Relaxed structures from a DFT study of Si on C's site next to interstitial C in C (Fd-3m)

They can include metastable forms, forms that only their symmetry keeps from distorting, and reference structures, such as a clean host or a free molecule. Many lattices were held, and may come from another functional. Learned potentials proposed many of the starting structures, and made any amorphous part.

A supercell with the defect (96 C and 1 Si atoms, charge -2), relaxed in HSE06:
97
Lattice="-7.1196 3.5598 3.5598 -7.1196 -5.3397 1.7799 0 1.7799 8.8994" pbc="T T T"
C -4.007 -2.218 1.35
C -2.217 -0.471 1.359
C -4.92 -3.123 2.209
C -3.115 -1.328 2.228
C -1.332 0.445 2.226
C -4.891 0.406 2.253
C -7.564 -4 3.113
C -5.785 -2.217 3.118
C -7.556 -0.425 3.124
C -4.006 -0.439 3.103
C -5.771 1.33 3.117
C -2.222 1.344 3.089
C -10.256 -3.11 3.977
C -6.669 -3.114 4.011
C -8.465 -1.326 3.994
C -4.921 -1.26 3.968
C -3.114 0.445 3.974
C -6.683 0.464 4.015
C -8.444 2.228 4.025
C -4.889 2.225 3.999
C -4.061 -2.078 4.811
C -11.12 -2.22 4.883
C -7.57 -2.216 4.886
C -9.35 -0.439 4.897
C -5.804 -0.418 4.88
C -2.208 -0.416 4.878
C -7.571 1.337 4.905
C -4 1.305 4.86
C -5.779 3.115 4.903
C -3.118 2.146 5.737
C -8.457 -3.121 5.765
C -13.787 -1.339 5.782
C -10.239 -1.335 5.782
C -6.707 -1.297 5.777
C -3.096 -1.263 5.764
C -8.476 0.447 5.796
C -4.91 0.441 5.772
C -1.309 0.448 5.775
C -6.682 2.221 5.792
C -4.032 2.926 6.628
C -7.545 -3.999 6.667
C -9.344 -2.252 6.66
C -5.81 -2.152 6.66
C -7.597 -0.455 6.674
C -11.154 -0.436 6.65
C -4.002 -0.423 6.668
C -5.823 1.291 6.676
C -2.202 1.303 6.662
C -9.367 1.354 6.661
C -7.553 3.122 6.683
C -6.641 -3.121 7.548
C -8.439 -1.397 7.536
C -10.362 0.564 7.465
C -11.998 -1.352 7.586
C -4.908 -1.295 7.57
C -6.715 0.424 7.57
C -3.109 0.441 7.569
C -4.948 2.13 7.553
C -8.46 2.228 7.569
C -6.649 4.004 7.589
C -7.548 -2.255 8.442
C -12.855 -0.424 8.493
C -5.803 -0.442 8.458
C -7.571 1.333 8.475
C -4.012 1.292 8.466
C -5.829 3.037 8.482
Si -9.584 -0.419 8.686
C -8.402 -3.191 9.345
C -6.687 -1.341 9.338
C -12.033 0.672 9.286
C -6.695 2.193 9.345
C -10.307 -1.816 9.407
C -4.908 0.428 9.355
C -3.101 2.141 9.39
C -4.955 3.811 9.416
C -8.372 0.557 9.471
C -10.898 0.153 10.01
C -5.791 -2.227 10.214
C -5.788 1.316 10.248
C -7.524 3.139 10.239
C -9.296 -2.403 10.254
C -11.138 -1.123 10.266
C -7.55 -0.436 10.262
C -9.251 1.491 10.294
C -4.026 3.038 10.284
C -8.477 -1.347 11.105
C -6.669 0.436 11.148
C -10.175 0.681 11.144
C -6.631 4.006 11.122
C -8.402 2.317 11.158
C -12.859 -0.47 11.989
C -9.383 -0.418 11.962
C -11.11 1.413 12.039
C -9.325 3.146 12.04
C -7.521 4.861 12.014
C -11.993 0.451 12.88
C -10.237 2.262 12.933

A supercell with the defect (96 C and 1 Si atoms, charge -2), relaxed in PBEsol:
97
Lattice="-7.1196 3.5598 3.5598 -7.1196 -5.3397 1.7799 0 1.7799 8.8994" pbc="T T T"
C -4.007 -2.218 1.35
C -2.216 -0.471 1.359
C -4.921 -3.123 2.208
C -3.115 -1.327 2.228
C -1.331 0.445 2.226
C -4.893 0.405 2.253
C -7.563 -4 3.113
C -5.784 -2.217 3.118
C -7.555 -0.425 3.125
C -4.004 -0.439 3.102
C -5.771 1.33 3.117
C -2.221 1.344 3.089
C -10.256 -3.11 3.976
C -6.669 -3.114 4.011
C -8.465 -1.325 3.994
C -4.921 -1.26 3.968
C -3.114 0.445 3.973
C -6.683 0.465 4.015
C -8.444 2.229 4.026
C -4.889 2.225 3.999
C -4.06 -2.079 4.811
C -11.12 -2.22 4.883
C -7.57 -2.215 4.885
C -9.35 -0.439 4.897
C -5.803 -0.418 4.879
C -2.207 -0.416 4.878
C -7.571 1.337 4.905
C -4 1.305 4.859
C -5.779 3.116 4.903
C -3.117 2.146 5.736
C -8.457 -3.121 5.764
C -13.787 -1.338 5.782
C -10.239 -1.334 5.782
C -6.708 -1.296 5.776
C -3.097 -1.264 5.765
C -8.477 0.448 5.796
C -4.911 0.44 5.772
C -1.309 0.448 5.775
C -6.682 2.221 5.792
C -11.153 -0.436 6.65
C -4.034 2.926 6.626
C -7.545 -3.999 6.667
C -9.344 -2.252 6.659
C -5.811 -2.153 6.66
C -7.597 -0.455 6.674
C -4.002 -0.424 6.668
C -5.824 1.29 6.675
C -2.202 1.303 6.662
C -9.366 1.354 6.661
C -7.552 3.123 6.682
C -6.641 -3.121 7.548
C -8.437 -1.4 7.533
C -10.363 0.565 7.462
C -11.999 -1.351 7.585
C -4.908 -1.296 7.57
C -6.716 0.423 7.569
C -3.109 0.442 7.569
C -4.95 2.129 7.553
C -8.459 2.228 7.568
C -6.649 4.005 7.588
C -7.548 -2.255 8.442
C -12.854 -0.425 8.494
C -5.803 -0.443 8.458
C -7.571 1.333 8.473
C -4.012 1.292 8.466
C -5.829 3.04 8.481
Si -9.576 -0.424 8.678
C -8.402 -3.191 9.345
C -6.689 -1.341 9.338
C -12.036 0.67 9.286
C -6.695 2.193 9.346
C -10.308 -1.82 9.407
C -4.909 0.429 9.356
C -3.101 2.141 9.391
C -4.96 3.813 9.422
C -8.37 0.558 9.472
C -10.9 0.156 10.013
C -5.791 -2.227 10.214
C -5.788 1.316 10.248
C -7.524 3.139 10.239
C -9.294 -2.401 10.256
C -11.139 -1.125 10.271
C -7.55 -0.437 10.262
C -9.251 1.491 10.293
C -4.025 3.04 10.285
C -8.477 -1.346 11.106
C -6.669 0.436 11.149
C -10.174 0.679 11.147
C -6.631 4.007 11.123
C -8.402 2.318 11.159
C -12.859 -0.47 11.99
C -9.385 -0.42 11.961
C -11.111 1.414 12.041
C -9.325 3.147 12.041
C -7.521 4.861 12.015
C -11.994 0.451 12.881
C -10.237 2.262 12.933

A supercell with the defect (96 C and 1 Si atoms, charge -2), relaxed in RPBE:
97
Lattice="-7.1196 3.5598 3.5598 -7.1196 -5.3397 1.7799 0 1.7799 8.8994" pbc="T T T"
C -4.008 -2.218 1.35
C -2.216 -0.47 1.359
C -4.921 -3.123 2.209
C -3.115 -1.328 2.228
C -1.331 0.445 2.226
C -4.893 0.405 2.253
C -7.563 -4 3.113
C -5.785 -2.217 3.118
C -7.555 -0.425 3.125
C -4.005 -0.439 3.102
C -5.771 1.33 3.117
C -2.221 1.344 3.089
C -10.255 -3.109 3.976
C -6.669 -3.114 4.011
C -8.465 -1.325 3.994
C -4.922 -1.26 3.968
C -3.114 0.445 3.974
C -6.683 0.464 4.015
C -8.444 2.229 4.026
C -4.889 2.225 3.999
C -4.06 -2.079 4.811
C -11.12 -2.22 4.883
C -7.57 -2.216 4.885
C -9.35 -0.439 4.897
C -5.804 -0.418 4.88
C -2.208 -0.417 4.878
C -7.571 1.337 4.905
C -4 1.305 4.859
C -5.779 3.116 4.903
C -3.117 2.147 5.736
C -8.457 -3.121 5.764
C -13.787 -1.338 5.782
C -10.239 -1.335 5.782
C -6.708 -1.297 5.777
C -3.097 -1.264 5.765
C -8.477 0.447 5.796
C -4.911 0.44 5.772
C -1.309 0.448 5.775
C -6.682 2.221 5.792
C -4.034 2.927 6.626
C -7.545 -3.999 6.667
C -9.344 -2.251 6.659
C -5.811 -2.153 6.66
C -7.598 -0.455 6.675
C -11.153 -0.436 6.65
C -4.002 -0.424 6.668
C -5.824 1.29 6.676
C -2.202 1.303 6.662
C -9.366 1.354 6.661
C -7.552 3.123 6.682
C -6.642 -3.12 7.548
C -8.44 -1.397 7.536
C -10.361 0.563 7.463
C -11.999 -1.352 7.586
C -4.908 -1.296 7.57
C -6.716 0.424 7.569
C -3.109 0.441 7.569
C -4.949 2.13 7.553
C -8.459 2.228 7.568
C -6.649 4.005 7.588
C -7.549 -2.254 8.442
C -12.855 -0.426 8.494
C -5.803 -0.443 8.458
C -7.571 1.333 8.473
C -4.012 1.292 8.466
C -5.829 3.04 8.481
Si -9.577 -0.422 8.679
C -8.401 -3.191 9.345
C -6.689 -1.341 9.338
C -12.036 0.669 9.286
C -6.695 2.193 9.345
C -10.306 -1.818 9.405
C -4.909 0.428 9.356
C -3.101 2.141 9.391
C -4.959 3.814 9.42
C -8.371 0.556 9.47
C -10.896 0.156 10.009
C -5.791 -2.227 10.214
C -5.788 1.316 10.248
C -7.524 3.139 10.239
C -9.294 -2.401 10.255
C -11.135 -1.124 10.272
C -7.55 -0.437 10.261
C -9.251 1.49 10.293
C -4.025 3.04 10.285
C -8.478 -1.347 11.105
C -6.669 0.436 11.148
C -10.174 0.679 11.146
C -6.631 4.007 11.123
C -8.402 2.318 11.158
C -12.86 -0.469 11.99
C -9.385 -0.421 11.961
C -11.111 1.413 12.041
C -9.325 3.147 12.041
C -7.521 4.861 12.015
C -11.994 0.451 12.881
C -10.238 2.262 12.933

A supercell with the defect (96 C and 1 Si atoms, charge -2), relaxed in r2SCAN:
97
Lattice="-7.1196 3.5598 3.5598 -7.1196 -5.3397 1.7799 0 1.7799 8.8994" pbc="T T T"
C -4.009 -2.218 1.35
C -2.219 -0.472 1.36
C -4.918 -3.123 2.209
C -3.114 -1.328 2.227
C -1.33 0.445 2.226
C -4.889 0.408 2.253
C -7.565 -4.001 3.114
C -5.787 -2.216 3.118
C -7.557 -0.425 3.125
C -4.009 -0.439 3.103
C -5.772 1.329 3.117
C -2.223 1.344 3.09
C -10.255 -3.11 3.975
C -6.668 -3.112 4.01
C -8.464 -1.326 3.994
C -4.919 -1.261 3.968
C -3.113 0.447 3.974
C -6.68 0.464 4.014
C -8.442 2.227 4.025
C -4.888 2.225 3.998
C -4.063 -2.078 4.811
C -11.122 -2.22 4.882
C -7.572 -2.216 4.886
C -9.353 -0.439 4.898
C -5.806 -0.418 4.881
C -2.21 -0.416 4.878
C -7.573 1.337 4.906
C -4.001 1.307 4.861
C -5.781 3.116 4.904
C -3.117 2.148 5.738
C -8.456 -3.12 5.764
C -13.786 -1.339 5.782
C -10.238 -1.335 5.781
C -6.705 -1.297 5.778
C -3.095 -1.261 5.765
C -8.475 0.448 5.796
C -4.909 0.442 5.772
C -1.308 0.448 5.775
C -6.681 2.221 5.792
C -4.031 2.928 6.632
C -7.546 -4 6.668
C -9.345 -2.251 6.66
C -5.811 -2.152 6.658
C -7.599 -0.455 6.676
C -11.155 -0.434 6.651
C -4.003 -0.423 6.669
C -5.823 1.292 6.677
C -2.204 1.302 6.662
C -9.37 1.355 6.661
C -7.554 3.122 6.683
C -6.64 -3.122 7.547
C -8.44 -1.394 7.536
C -10.359 0.562 7.467
C -11.997 -1.35 7.586
C -4.907 -1.294 7.569
C -6.713 0.425 7.57
C -3.108 0.441 7.569
C -4.946 2.129 7.553
C -8.459 2.228 7.569
C -6.648 4.004 7.588
C -7.55 -2.255 8.443
C -12.858 -0.424 8.493
C -5.804 -0.442 8.458
C -7.573 1.333 8.477
C -4.014 1.289 8.466
C -5.83 3.036 8.481
Si -9.582 -0.418 8.683
C -8.401 -3.192 9.346
C -6.686 -1.341 9.338
C -12.032 0.672 9.287
C -6.693 2.192 9.345
C -10.302 -1.812 9.409
C -4.906 0.428 9.355
C -3.098 2.138 9.391
C -4.951 3.811 9.409
C -8.372 0.552 9.47
C -10.897 0.153 10.008
C -5.792 -2.228 10.215
C -5.79 1.315 10.247
C -7.526 3.138 10.24
C -9.299 -2.406 10.255
C -11.14 -1.12 10.264
C -7.551 -0.436 10.262
C -9.253 1.492 10.295
C -4.026 3.037 10.284
C -8.475 -1.348 11.107
C -6.667 0.435 11.147
C -10.176 0.68 11.14
C -6.629 4.006 11.12
C -8.402 2.315 11.157
C -12.86 -0.471 11.988
C -9.384 -0.418 11.963
C -11.111 1.412 12.038
C -9.326 3.145 12.041
C -7.523 4.862 12.013
C -11.992 0.45 12.88
C -10.237 2.261 12.931
